Relaxed structures from a DFT study of interstitial O at the coincidence interface of Si-terminated CoSi2(111) with N-terminated WC-type TaN(0001)

They can include metastable forms and reference structures, such as a clean host or a free molecule. Learned potentials proposed many of the starting structures, and made any amorphous part.

A slab (Co35N48Si70Ta36), relaxed in r2SCAN with the first 45 atoms held:
189
Lattice="9.3964 3.255 0 -7.5171 6.51 0 0 0 36.38" pbc="T T F"
Ta 7.834 2.741 13.385
Ta 1.243 6.477 13.397
Ta -1.62 7.061 13.447
Ta -4.402 7.584 13.423
Ta 0.34 1.654 13.502
Ta 5.021 3.206 13.506
Ta 2.19 3.766 13.502
Ta -0.641 4.386 13.514
Ta -3.502 4.877 13.504
Ta 6.88 5.431 13.491
Ta 4.037 5.917 13.502
Ta 3.084 8.672 13.487
N -1.221 1.073 14.719
N 1.466 8.096 14.665
N -2.223 3.815 14.759
N 5.325 4.849 14.752
N -0.349 6.086 14.77
N -5.903 7.038 14.83
N 4.295 7.526 14.759
N -1.121 8.677 14.821
N 3.455 2.626 14.873
N 0.604 3.313 14.901
N 2.375 5.402 14.858
N -3.159 6.54 14.853
Si 0.085 7.573 15.648
Si -4.241 7.507 15.932
Si 1.646 4.193 16.083
Si -0.588 0.895 16.301
Si -2.207 4.074 16.448
Si 5.314 4.475 16.415
Si 3.679 7.435 16.369
Co -2.213 6.383 16.715
Co -6.064 6.495 16.767
Co 6.92 2.899 16.895
Co 3.489 3.047 16.857
Co 1.75 6.306 16.904
Co -0.223 3.015 17.001
Co 5.385 6.49 17.513
Si -0.274 5.268 17.642
Si -4.089 5.486 17.621
Si 1.522 8.485 17.634
Si -2.158 1.924 17.802
Si 5.203 1.877 17.822
Si 1.625 2.029 17.787
Si 3.479 5.184 17.825
N 2.207 5.318 4.442
Ta 2.45 3.932 5.721
Ta 1.497 6.585 5.674
N 3.655 2.551 6.349
N 1.629 8.401 6.335
N 0.818 3.307 6.416
N -0.15 6.04 6.393
N 1.595 0.625 6.561
N -1.167 1.191 6.601
N 5.138 4.895 6.594
N -3.005 6.485 6.598
N 4.258 7.493 6.593
N -1.187 8.645 6.551
N -1.967 3.882 6.703
Ta 0.365 1.762 7.626
Ta 7.856 2.761 7.598
Ta 5.023 3.22 7.613
Ta -0.368 4.43 7.616
Ta -6.282 5.465 7.602
Ta -1.446 6.988 7.605
Ta -4.337 7.583 7.61
Ta -3.49 4.835 7.663
Ta 6.828 5.445 7.664
Ta 3.933 5.925 7.732
N 1.572 8.254 9.138
N -1.252 8.671 9.147
N 1.557 0.563 9.154
N 3.52 2.63 9.16
N 0.533 3.245 9.191
N -2.28 3.771 9.236
N 8.099 4.375 9.176
N 5.3 4.882 9.196
N 2.558 5.434 9.227
N -0.402 5.922 9.171
N -3.163 6.464 9.177
N 4.362 7.582 9.195
Ta 1.246 6.51 10.436
Ta 7.825 2.725 10.547
Ta 2.189 3.792 10.47
Ta 0.295 1.641 10.582
Ta 4.999 3.236 10.581
Ta -0.667 4.331 10.578
Ta -3.479 4.87 10.612
Ta 6.861 5.423 10.614
Ta 4.051 5.957 10.62
Ta -1.584 7.038 10.559
Ta -4.393 7.589 10.564
Ta 3.107 8.69 10.57
N 1.548 8.123 11.944
N 1.538 0.539 12.014
N -1.248 1.108 12.008
N 3.436 2.711 12.001
N 0.62 3.271 12.018
N 2.476 5.396 11.979
N -0.331 5.973 11.973
N -3.153 6.498 12.008
N 4.342 7.585 12.045
N -1.264 8.671 11.987
N -2.214 3.809 12.051
N 5.307 4.86 12.051
Si -2.168 6.252 19.149
Si 3.427 3.011 19.248
Si 7.143 2.969 19.21
Si -5.999 6.289 19.152
Si 1.559 6.271 19.192
Si -0.305 3.007 19.265
Si 5.276 6.147 19.615
Co -4.085 5.131 19.863
Co 1.534 8.439 19.933
Co 1.573 1.895 20.031
Co 5.276 1.873 20.04
Co -0.324 5.188 19.956
Co 3.375 5.136 20.095
Co 7.21 5.127 20.057
Si -0.3 0.813 20.794
Si -2.176 4.092 20.782
Si 1.505 4.061 20.815
Si -4.099 7.285 20.789
Si -0.329 7.337 20.778
Si 3.384 7.361 20.782
Si 5.3 4.009 20.851
Si 1.548 1.894 22.336
Si 5.301 1.884 22.346
Si -4.092 5.147 22.258
Si -0.333 5.165 22.3
Si 1.541 8.416 22.287
Si 3.411 5.144 22.378
Si 7.181 5.143 22.36
Co -0.335 0.806 23.085
Co -2.218 4.075 23.065
Co 1.527 4.064 23.105
Co 5.296 4.058 23.122
Co -4.095 7.293 23.076
Co -0.322 7.326 23.074
Co 3.425 7.338 23.068
Si -0.348 2.979 23.847
Si -5.979 6.235 23.845
Si -2.205 6.235 23.835
Si 1.548 6.242 23.844
Si 5.301 6.243 23.839
Si 3.411 2.96 23.852
Si 7.185 2.975 23.854
Si -0.336 0.806 25.391
Si -2.213 4.062 25.38
Si 1.542 4.06 25.402
Si 5.303 4.056 25.413
Si -4.092 7.315 25.386
Si -0.33 7.317 25.384
Si 3.424 7.32 25.382
Co -0.337 2.974 26.147
Co -5.972 6.233 26.145
Co -2.21 6.231 26.137
Co 1.547 6.232 26.145
Co 5.304 6.232 26.143
Co 3.42 2.97 26.152
Co 7.186 2.971 26.154
Si 1.543 1.888 26.938
Si 5.305 1.887 26.935
Si -4.09 5.146 26.921
Si -0.332 5.144 26.929
Si 3.425 5.143 26.931
Si 7.183 5.143 26.929
Si 1.55 8.398 26.934
Si -0.335 2.975 28.45
Si -5.973 6.231 28.449
Si -2.212 6.231 28.444
Si 1.547 6.23 28.448
Si 5.303 6.231 28.45
Si 3.423 2.973 28.452
Si 7.184 2.974 28.454
Co 1.543 1.888 29.224
Co 5.305 1.886 29.222
Co -4.091 5.145 29.206
Co -0.333 5.145 29.216
Co 3.427 5.143 29.217
Co 7.182 5.144 29.215
Co 1.547 8.397 29.221
Si -0.336 0.803 29.876
Si -2.212 4.06 29.865
Si 1.546 4.059 29.874
Si 5.304 4.056 29.873
Si -4.092 7.313 29.872
Si -0.333 7.313 29.874
Si 3.427 7.313 29.868

A slab (Co35N48OSi70Ta36), relaxed in r2SCAN with the first 45 atoms held:
190
Lattice="9.3964 3.255 0 -7.5171 6.51 0 0 0 36.38" pbc="T T F"
Ta 7.834 2.741 13.385
Ta 1.243 6.477 13.397
Ta -1.62 7.061 13.447
Ta -4.402 7.584 13.423
Ta 0.34 1.654 13.502
Ta 5.021 3.206 13.506
Ta 2.19 3.766 13.502
Ta -0.641 4.386 13.514
Ta -3.502 4.877 13.504
Ta 6.88 5.431 13.491
Ta 4.037 5.917 13.502
Ta 3.084 8.672 13.487
N -1.221 1.073 14.719
N 1.466 8.096 14.665
N -2.223 3.815 14.759
N 5.325 4.849 14.752
N -0.349 6.086 14.77
N -5.903 7.038 14.83
N 4.295 7.526 14.759
N -1.121 8.677 14.821
N 3.455 2.626 14.873
N 0.604 3.313 14.901
N 2.375 5.402 14.858
N -3.159 6.54 14.853
Si 0.085 7.573 15.648
Si -4.241 7.507 15.932
Si 1.646 4.193 16.083
Si -0.588 0.895 16.301
Si -2.207 4.074 16.448
Si 5.314 4.475 16.415
Si 3.679 7.435 16.369
Co -2.213 6.383 16.715
Co -6.064 6.495 16.767
Co 6.92 2.899 16.895
Co 3.489 3.047 16.857
Co 1.75 6.306 16.904
Co -0.223 3.015 17.001
Co 5.385 6.49 17.513
Si -0.274 5.268 17.642
Si -4.089 5.486 17.621
Si 1.522 8.485 17.634
Si -2.158 1.924 17.802
Si 5.203 1.877 17.822
Si 1.625 2.029 17.787
Si 3.479 5.184 17.825
O 5.31 4.889 5.141
N 5.308 4.882 6.362
N 1.544 0.543 6.519
N 6.245 2.194 6.495
N 3.436 2.737 6.506
N 0.592 3.251 6.525
N -2.234 3.786 6.514
N 8.098 4.339 6.504
N 2.516 5.407 6.505
N -0.332 5.965 6.514
N -3.15 6.523 6.516
N 4.385 7.572 6.51
N 1.562 8.124 6.505
Ta 7.815 2.706 7.546
Ta 3.116 1.087 7.581
Ta 0.286 1.625 7.588
Ta -2.482 2.182 7.628
Ta 4.986 3.208 7.62
Ta 2.172 3.791 7.57
Ta -0.651 4.332 7.593
Ta -3.464 4.882 7.573
Ta 4.023 5.99 7.626
Ta 1.243 6.499 7.569
Ta -1.588 7.055 7.575
Ta 3.117 8.668 7.58
N 1.545 0.54 9.145
N -1.263 1.097 9.148
N 5.308 4.878 9.098
N 2.489 5.421 9.148
N -0.334 5.958 9.138
N -3.155 6.495 9.147
N 1.547 8.136 9.132
N -1.278 8.67 9.136
N 3.43 2.701 9.15
N 0.612 3.255 9.159
N -2.204 3.793 9.16
N 4.359 7.588 9.154
Ta 7.814 2.715 10.535
Ta 1.234 6.504 10.542
Ta 0.299 1.631 10.572
Ta 4.996 3.253 10.565
Ta 2.179 3.791 10.569
Ta -0.645 4.337 10.578
Ta -3.469 4.871 10.574
Ta 6.871 5.426 10.575
Ta 4.058 5.956 10.574
Ta -1.588 7.044 10.551
Ta -4.405 7.586 10.556
Ta 3.112 8.675 10.56
N 1.54 0.534 12.003
N -1.256 1.106 11.989
N 6.248 2.166 11.975
N 3.441 2.708 12.004
N 0.614 3.267 12.024
N -2.214 3.806 12.028
N 5.311 4.867 12.024
N 2.492 5.402 11.994
N -0.342 5.971 11.98
N -3.158 6.493 11.992
N 4.349 7.58 12.018
N 1.549 8.131 11.952
Si -2.169 6.254 19.15
Si 3.426 3.013 19.249
Si 7.141 2.971 19.21
Si -6 6.291 19.152
Si 1.557 6.273 19.192
Si -0.306 3.009 19.265
Si 5.274 6.15 19.615
Co -4.086 5.134 19.864
Co 1.532 8.442 19.933
Co 1.572 1.897 20.031
Co 5.275 1.875 20.04
Co -0.326 5.19 19.956
Co 3.373 5.138 20.096
Co 7.208 5.13 20.057
Si -0.302 0.816 20.794
Si -2.178 4.095 20.783
Si 1.503 4.063 20.815
Si -4.101 7.288 20.79
Si -0.331 7.34 20.778
Si 3.382 7.364 20.783
Si 5.298 4.012 20.851
Si 1.545 1.899 22.337
Si 5.298 1.888 22.347
Si -4.095 5.151 22.259
Si -0.336 5.169 22.3
Si 1.538 8.42 22.287
Si 3.408 5.148 22.378
Si 7.178 5.148 22.36
Co -0.338 0.811 23.086
Co -2.221 4.08 23.066
Co 1.524 4.069 23.106
Co 5.293 4.062 23.122
Co -4.098 7.298 23.077
Co -0.325 7.33 23.075
Co 3.422 7.342 23.069
Si -0.352 2.983 23.848
Si -5.982 6.24 23.846
Si -2.209 6.24 23.836
Si 1.545 6.247 23.845
Si 5.297 6.248 23.84
Si 3.407 2.965 23.852
Si 7.182 2.979 23.854
Si -0.341 0.811 25.392
Si -2.217 4.067 25.382
Si 1.538 4.065 25.403
Si 5.299 4.062 25.414
Si -4.096 7.32 25.387
Si -0.334 7.322 25.385
Si 3.42 7.325 25.383
Co -0.341 2.979 26.148
Co -5.977 6.238 26.146
Co -2.214 6.237 26.139
Co 1.543 6.237 26.146
Co 5.3 6.238 26.144
Co 3.416 2.976 26.153
Co 7.182 2.976 26.155
Si 1.538 1.893 26.939
Si 5.3 1.892 26.936
Si -0.336 5.149 26.93
Si 3.42 5.149 26.932
Si 7.179 5.148 26.931
Si -4.094 5.151 26.922
Si 1.545 8.403 26.936
Si -2.217 6.236 28.445
Si 1.542 6.235 28.449
Si -0.34 2.981 28.451
Si 3.418 2.979 28.454
Si 7.179 2.979 28.455
Si -5.978 6.237 28.451
Si 5.299 6.236 28.451
Co 1.538 1.893 29.226
Co 5.3 1.892 29.223
Co 3.422 5.149 29.219
Co 7.177 5.15 29.217
Co -4.096 5.151 29.208
Co -0.338 5.151 29.217
Co 1.542 8.403 29.222
Si -0.341 0.809 29.878
Si -2.217 4.066 29.866
Si 1.541 4.065 29.875
Si 5.299 4.062 29.874
Si -4.097 7.319 29.874
Si -0.338 7.319 29.876
Si 3.422 7.319 29.87

A slab (Co35N48OSi70Ta36), relaxed in r2SCAN with the first 45 atoms held:
190
Lattice="9.3964 3.255 0 -7.5171 6.51 0 0 0 36.38" pbc="T T F"
Ta 7.834 2.741 13.385
Ta 1.243 6.477 13.397
Ta -1.62 7.061 13.447
Ta -4.402 7.584 13.423
Ta 0.34 1.654 13.502
Ta 5.021 3.206 13.506
Ta 2.19 3.766 13.502
Ta -0.641 4.386 13.514
Ta -3.502 4.877 13.504
Ta 6.88 5.431 13.491
Ta 4.037 5.917 13.502
Ta 3.084 8.672 13.487
N -1.221 1.073 14.719
N 1.466 8.096 14.665
N -2.223 3.815 14.759
N 5.325 4.849 14.752
N -0.349 6.086 14.77
N -5.903 7.038 14.83
N 4.295 7.526 14.759
N -1.121 8.677 14.821
N 3.455 2.626 14.873
N 0.604 3.313 14.901
N 2.375 5.402 14.858
N -3.159 6.54 14.853
Si 0.085 7.573 15.648
Si -4.241 7.507 15.932
Si 1.646 4.193 16.083
Si -0.588 0.895 16.301
Si -2.207 4.074 16.448
Si 5.314 4.475 16.415
Si 3.679 7.435 16.369
Co -2.213 6.383 16.715
Co -6.064 6.495 16.767
Co 6.92 2.899 16.895
Co 3.489 3.047 16.857
Co 1.75 6.306 16.904
Co -0.223 3.015 17.001
Co 5.385 6.49 17.513
Si -0.274 5.268 17.642
Si -4.089 5.486 17.621
Si 1.522 8.485 17.634
Si -2.158 1.924 17.802
Si 5.203 1.877 17.822
Si 1.625 2.029 17.787
Si 3.479 5.184 17.825
O -2.213 3.798 5.143
N -2.211 3.794 6.364
N -1.271 1.115 6.504
N 6.247 2.185 6.508
N 3.428 2.712 6.523
N 0.581 3.249 6.511
N 5.315 4.907 6.513
N 2.474 5.416 6.519
N -0.357 5.95 6.499
N -3.136 6.484 6.503
N -5.959 7.04 6.518
N 4.389 7.577 6.51
N 1.547 8.137 6.507
Ta 0.297 1.623 7.568
Ta 7.811 2.718 7.568
Ta 4.998 3.256 7.587
Ta 2.167 3.792 7.589
Ta -0.605 4.351 7.626
Ta -3.497 4.905 7.626
Ta 6.865 5.38 7.628
Ta 4.051 5.96 7.573
Ta 1.228 6.499 7.571
Ta -1.585 7.052 7.555
Ta -4.401 7.582 7.581
Ta 3.12 8.67 7.58
N 1.543 0.543 9.148
N 6.241 2.162 9.138
N 3.428 2.709 9.149
N -2.212 3.795 9.1
N 8.123 4.34 9.147
N 2.496 5.415 9.149
N -0.326 5.958 9.141
N -3.163 6.503 9.147
N 1.551 8.133 9.13
N 0.614 3.259 9.157
N 5.31 4.871 9.158
N 4.364 7.593 9.154
Ta 7.814 2.712 10.539
Ta 1.238 6.502 10.542
Ta -1.588 7.045 10.548
Ta 3.11 1.079 10.556
Ta 0.296 1.631 10.569
Ta 4.996 3.249 10.57
Ta 2.179 3.791 10.573
Ta -0.65 4.336 10.574
Ta -3.467 4.872 10.573
Ta 6.874 5.429 10.575
Ta 4.057 5.958 10.576
Ta 3.113 8.675 10.56
N 1.539 0.535 12.001
N -1.256 1.106 11.989
N 3.439 2.708 12.008
N 0.611 3.268 12.022
N -2.214 3.808 12.029
N 5.313 4.867 12.022
N 2.492 5.402 11.996
N -0.341 5.97 11.978
N -3.158 6.494 11.99
N 4.351 7.583 12.018
N 1.55 8.13 11.954
N -1.268 8.673 11.977
Si 3.427 3.014 19.249
Si 7.142 2.971 19.21
Si -6 6.291 19.152
Si -2.169 6.254 19.15
Si 1.558 6.274 19.192
Si -0.305 3.009 19.265
Si 5.275 6.15 19.615
Co -4.085 5.135 19.863
Co 1.534 8.442 19.933
Co 1.573 1.898 20.031
Co 5.276 1.875 20.04
Co -0.324 5.19 19.956
Co 3.375 5.139 20.095
Co 7.21 5.13 20.057
Si -0.3 0.816 20.794
Si -2.176 4.096 20.782
Si 1.505 4.064 20.815
Si -4.1 7.288 20.79
Si -0.329 7.34 20.778
Si 3.384 7.365 20.783
Si 5.299 4.013 20.851
Si 1.547 1.9 22.336
Si 5.3 1.889 22.346
Si -4.092 5.153 22.259
Si -0.333 5.17 22.3
Si 1.541 8.422 22.287
Si 3.411 5.15 22.378
Si 7.18 5.149 22.36
Co -0.336 0.812 23.086
Co -2.218 4.082 23.066
Co 1.527 4.07 23.105
Co 5.295 4.064 23.122
Co -4.096 7.299 23.077
Co -0.322 7.332 23.075
Co 3.425 7.344 23.068
Si -0.349 2.985 23.847
Si -5.979 6.242 23.846
Si -2.206 6.242 23.835
Si 1.548 6.248 23.845
Si 5.3 6.249 23.839
Si 3.41 2.966 23.852
Si 7.184 2.981 23.854
Si -0.337 0.814 25.391
Si -2.213 4.07 25.381
Si 1.542 4.068 25.402
Si 5.302 4.064 25.413
Si -4.093 7.323 25.386
Si -0.331 7.325 25.384
Si 3.423 7.328 25.382
Co -0.338 2.982 26.147
Co -5.973 6.241 26.145
Co -2.21 6.24 26.138
Co 1.547 6.24 26.145
Co 5.303 6.241 26.143
Co 3.419 2.979 26.153
Co 7.185 2.979 26.154
Si 1.542 1.896 26.939
Si 5.304 1.895 26.935
Si -4.09 5.154 26.921
Si -0.333 5.152 26.929
Si 3.424 5.152 26.931
Si 7.183 5.151 26.93
Si 1.549 8.406 26.935
Si -5.974 6.24 28.45
Si -2.213 6.239 28.444
Si 1.546 6.239 28.449
Si 5.303 6.239 28.45
Si -0.336 2.984 28.45
Si 3.422 2.982 28.453
Si 7.183 2.983 28.454
Co 1.542 1.897 29.225
Co 5.304 1.895 29.222
Co -4.092 5.154 29.207
Co -0.334 5.154 29.216
Co 3.426 5.152 29.218
Co 7.181 5.153 29.216
Co 1.546 8.406 29.221
Si -0.337 0.812 29.877
Si -2.213 4.069 29.866
Si 1.545 4.068 29.874
Si 5.303 4.065 29.873
Si -4.093 7.322 29.873
Si -0.334 7.322 29.875
Si 3.427 7.322 29.869

A slab (Co35N48OSi70Ta36), relaxed in r2SCAN with the first 45 atoms held:
190
Lattice="9.3964 3.255 0 -7.5171 6.51 0 0 0 36.38" pbc="T T F"
Ta 7.834 2.741 13.385
Ta 1.243 6.477 13.397
Ta -1.62 7.061 13.447
Ta -4.402 7.584 13.423
Ta 0.34 1.654 13.502
Ta 5.021 3.206 13.506
Ta 2.19 3.766 13.502
Ta -0.641 4.386 13.514
Ta -3.502 4.877 13.504
Ta 6.88 5.431 13.491
Ta 4.037 5.917 13.502
Ta 3.084 8.672 13.487
N -1.221 1.073 14.719
N 1.466 8.096 14.665
N -2.223 3.815 14.759
N 5.325 4.849 14.752
N -0.349 6.086 14.77
N -5.903 7.038 14.83
N 4.295 7.526 14.759
N -1.121 8.677 14.821
N 3.455 2.626 14.873
N 0.604 3.313 14.901
N 2.375 5.402 14.858
N -3.159 6.54 14.853
Si 0.085 7.573 15.648
Si -4.241 7.507 15.932
Si 1.646 4.193 16.083
Si -0.588 0.895 16.301
Si -2.207 4.074 16.448
Si 5.314 4.475 16.415
Si 3.679 7.435 16.369
Co -2.213 6.383 16.715
Co -6.064 6.495 16.767
Co 6.92 2.899 16.895
Co 3.489 3.047 16.857
Co 1.75 6.306 16.904
Co -0.223 3.015 17.001
Co 5.385 6.49 17.513
Si -0.274 5.268 17.642
Si -4.089 5.486 17.621
Si 1.522 8.485 17.634
Si -2.158 1.924 17.802
Si 5.203 1.877 17.822
Si 1.625 2.029 17.787
Si 3.479 5.184 17.825
O 7.806 2.735 3.742
Ta 7.811 2.71 5.471
N -1.259 1.144 6.406
N 1.611 8.075 6.366
N -1.346 8.643 6.378
N 1.515 0.526 6.538
N 5.333 4.853 6.55
N -0.325 5.986 6.534
N 3.455 2.714 6.567
N 0.609 3.218 6.573
N -2.218 3.761 6.576
N 2.47 5.432 6.565
N -3.125 6.505 6.564
N 4.347 7.606 6.571
Ta 0.224 1.603 7.617
Ta 5.051 3.197 7.603
Ta 2.179 3.791 7.606
Ta -0.637 4.368 7.609
Ta -3.465 4.873 7.61
Ta 6.932 5.375 7.624
Ta 4.086 5.934 7.612
Ta 1.251 6.574 7.587
Ta -1.574 7.114 7.596
Ta -4.441 7.574 7.597
Ta 3.042 8.647 7.595
N 1.536 0.537 9.143
N -0.333 5.965 9.137
N -1.25 1.187 9.183
N 6.153 2.133 9.161
N 3.415 2.701 9.165
N 0.611 3.268 9.173
N -2.208 3.807 9.176
N 5.318 4.872 9.156
N 2.507 5.402 9.163
N -3.169 6.494 9.161
N 4.38 7.573 9.17
N 1.622 8.069 9.152
Ta 7.815 2.711 10.427
Ta 1.245 6.5 10.546
Ta 0.293 1.637 10.58
Ta 4.992 3.242 10.574
Ta 2.178 3.789 10.583
Ta -0.646 4.343 10.59
Ta -3.468 4.871 10.588
Ta 6.88 5.431 10.588
Ta 4.063 5.951 10.591
Ta -1.596 7.048 10.556
Ta -4.412 7.584 10.567
Ta 3.116 8.663 10.564
N 1.542 8.136 11.938
N 1.537 0.532 12.012
N -1.256 1.098 11.982
N 6.258 2.167 11.964
N 3.44 2.705 12.013
N 0.611 3.269 12.033
N -2.212 3.809 12.039
N 5.314 4.864 12.036
N 2.493 5.401 12.004
N -0.341 5.973 11.989
N -3.159 6.495 12
N 4.348 7.579 12.027
Si -2.17 6.253 19.15
Si 3.426 3.012 19.249
Si 7.141 2.97 19.21
Si -6.001 6.29 19.152
Si 1.556 6.272 19.192
Si -0.307 3.008 19.265
Si 5.272 6.148 19.615
Co -4.087 5.132 19.863
Co 1.532 8.44 19.933
Co 1.571 1.896 20.031
Co 5.274 1.873 20.04
Co -0.327 5.188 19.956
Co 3.372 5.136 20.096
Co 7.208 5.128 20.056
Si -0.303 0.814 20.794
Si -2.179 4.093 20.782
Si 1.502 4.062 20.815
Si -4.102 7.286 20.79
Si -0.332 7.338 20.778
Si 3.381 7.362 20.783
Si 5.297 4.011 20.851
Si 1.543 1.895 22.336
Si 5.296 1.885 22.346
Si -4.096 5.149 22.259
Si -0.337 5.166 22.3
Si 1.537 8.418 22.287
Si 3.406 5.145 22.378
Si 7.176 5.145 22.36
Co -0.34 0.807 23.086
Co -2.223 4.077 23.066
Co 1.522 4.066 23.105
Co 5.291 4.059 23.122
Co -4.1 7.295 23.077
Co -0.327 7.327 23.075
Co 3.42 7.339 23.068
Si -0.354 2.98 23.847
Si -5.984 6.237 23.846
Si -2.211 6.237 23.835
Si 1.543 6.244 23.845
Si 5.295 6.245 23.839
Si 3.406 2.962 23.852
Si 7.18 2.976 23.854
Si -0.343 0.807 25.391
Si -2.219 4.063 25.381
Si 1.536 4.061 25.402
Si 5.296 4.058 25.414
Si -4.099 7.316 25.387
Si -0.337 7.318 25.384
Si 3.417 7.321 25.382
Co -0.344 2.975 26.148
Co -5.979 6.234 26.146
Co -2.216 6.233 26.138
Co 1.541 6.234 26.145
Co 5.297 6.234 26.144
Co 3.413 2.972 26.153
Co 7.179 2.972 26.154
Si 1.536 1.889 26.939
Si 5.298 1.888 26.936
Si -4.097 5.147 26.922
Si -0.339 5.145 26.93
Si 3.418 5.145 26.931
Si 7.177 5.144 26.93
Si 1.543 8.399 26.935
Si -5.981 6.233 28.45
Si -2.22 6.232 28.445
Si 1.54 6.231 28.449
Si -0.342 2.976 28.451
Si 3.415 2.975 28.453
Si 7.176 2.975 28.454
Si 5.296 6.232 28.45
Co 1.536 1.889 29.225
Co 5.297 1.887 29.223
Co -4.099 5.146 29.207
Co -0.34 5.146 29.216
Co 3.419 5.144 29.218
Co 7.174 5.145 29.216
Co 1.54 8.399 29.221
Si -0.344 0.804 29.877
Si -2.22 4.062 29.866
Si 1.538 4.061 29.874
Si 5.296 4.058 29.873
Si -4.1 7.314 29.873
Si -0.34 7.314 29.875
Si 3.42 7.315 29.869
